Relaxed structures from a DFT study of star-C4 adsorbed on Al/Sc-terminated Al3Sc(111)

They can include metastable forms and reference structures, such as a clean host or a free molecule. Learned potentials proposed many of the starting structures, and made any amorphous part.

A slab (Al48C4Sc16), relaxed in rev-vdW-DF2 with the first 32 atoms held:
68
Lattice="11.5808 0 0 -5.7904 10.0292 0 0 0 22.5" pbc="T T F"
Sc 0 0 6
Al 2.895 0 6
Sc 5.79 0 6
Al 8.686 0 6
Al -1.448 2.507 6
Al 1.448 2.507 6
Al 4.343 2.507 6
Al 7.238 2.507 6
Sc -2.895 5.015 6
Al 0 5.015 6
Sc 2.895 5.015 6
Al 5.79 5.015 6
Al -4.343 7.522 6
Al -1.448 7.522 6
Al 1.448 7.522 6
Al 4.343 7.522 6
Al 1.448 0.836 8.364
Al 4.343 0.836 8.364
Al 7.238 0.836 8.364
Al 10.133 0.836 8.364
Sc 0 3.343 8.364
Al 2.895 3.343 8.364
Sc 5.79 3.343 8.364
Al 8.686 3.343 8.364
Al -1.448 5.85 8.364
Al 1.448 5.85 8.364
Al 4.343 5.85 8.364
Al 7.238 5.85 8.364
Sc -2.895 8.358 8.364
Al 0 8.358 8.364
Sc 2.895 8.358 8.364
Al 5.79 8.358 8.364
Al -0.008 1.71 10.75
Sc 2.882 1.672 10.729
Al 5.784 1.712 10.748
Sc 8.685 1.672 10.729
Al 4.363 4.167 10.742
Al 7.2 4.164 10.748
Sc -0.004 6.689 10.732
Sc 5.783 6.697 10.729
Al -4.317 9.179 10.748
Al 4.305 9.181 10.75
Al -1.434 4.186 10.785
Al 1.426 4.179 10.791
Al -2.89 6.702 10.791
Al 2.884 6.705 10.791
Al -1.458 9.181 10.791
Al 1.448 9.178 10.785
Sc 11.569 0.007 13.036
Sc 5.79 0.101 13.224
Al 4.104 2.372 13.187
Al 7.48 2.368 13.195
Al -1.341 2.534 13.172
Al 1.336 2.515 13.189
Sc 2.978 4.966 13.215
Sc 8.598 4.965 13.224
Al 5.788 5.289 13.186
Al -4.292 7.614 13.185
Al 4.281 7.615 13.189
Al -2.95 9.939 13.184
Al 2.925 9.924 13.172
Al -0.001 5.02 13.332
Al -1.446 7.521 13.324
Al 1.443 7.52 13.332
C 5.788 1.915 14.283
C 4.549 4.06 14.273
C 7.026 4.06 14.283
C 5.788 3.344 14.527

A slab (Al48C4Sc16), relaxed in rev-vdW-DF2 with the first 32 atoms held:
68
Lattice="11.5808 0 0 -5.7904 10.0292 0 0 0 22.5" pbc="T T F"
Sc 0 0 6
Al 2.895 0 6
Sc 5.79 0 6
Al 8.686 0 6
Al -1.448 2.507 6
Al 1.448 2.507 6
Al 4.343 2.507 6
Al 7.238 2.507 6
Sc -2.895 5.015 6
Al 0 5.015 6
Sc 2.895 5.015 6
Al 5.79 5.015 6
Al -4.343 7.522 6
Al -1.448 7.522 6
Al 1.448 7.522 6
Al 4.343 7.522 6
Al 1.448 0.836 8.364
Al 4.343 0.836 8.364
Al 7.238 0.836 8.364
Al 10.133 0.836 8.364
Sc 0 3.343 8.364
Al 2.895 3.343 8.364
Sc 5.79 3.343 8.364
Al 8.686 3.343 8.364
Al -1.448 5.85 8.364
Al 1.448 5.85 8.364
Al 4.343 5.85 8.364
Al 7.238 5.85 8.364
Sc -2.895 8.358 8.364
Al 0 8.358 8.364
Sc 2.895 8.358 8.364
Al 5.79 8.358 8.364
Al -0.004 1.701 10.741
Sc 2.895 1.676 10.686
Sc 8.674 1.678 10.687
Sc -0.002 6.687 10.716
Sc 5.786 6.685 10.686
Al -4.327 9.185 10.735
Al 4.315 9.182 10.741
Al 5.786 1.7 10.824
Al -1.444 4.18 10.772
Al 1.44 4.176 10.769
Al 4.361 4.168 10.819
Al 7.212 4.169 10.824
Al -2.901 6.702 10.779
Al 2.894 6.694 10.769
Al -1.464 9.191 10.779
Al 1.448 9.19 10.772
Sc 0.001 -0.001 13.021
Al 2.831 0.071 13.183
Al 8.744 0.071 13.203
Al 1.474 2.42 13.19
Al 10.102 2.422 13.203
Sc -2.797 5.078 13.233
Sc 2.784 5.079 13.226
Al 4.433 7.543 13.191
Al 7.145 7.542 13.183
Sc -0.005 9.912 13.233
Al 4.358 2.536 13.277
Al 7.214 2.521 13.279
Al -0.007 4.697 13.257
Al 5.774 4.988 13.278
Al -1.738 7.69 13.269
Al 1.719 7.687 13.259
C -1.239 5.976 14.314
C 1.228 5.977 14.306
C -0.005 8.115 14.314
C -0.007 6.69 14.567
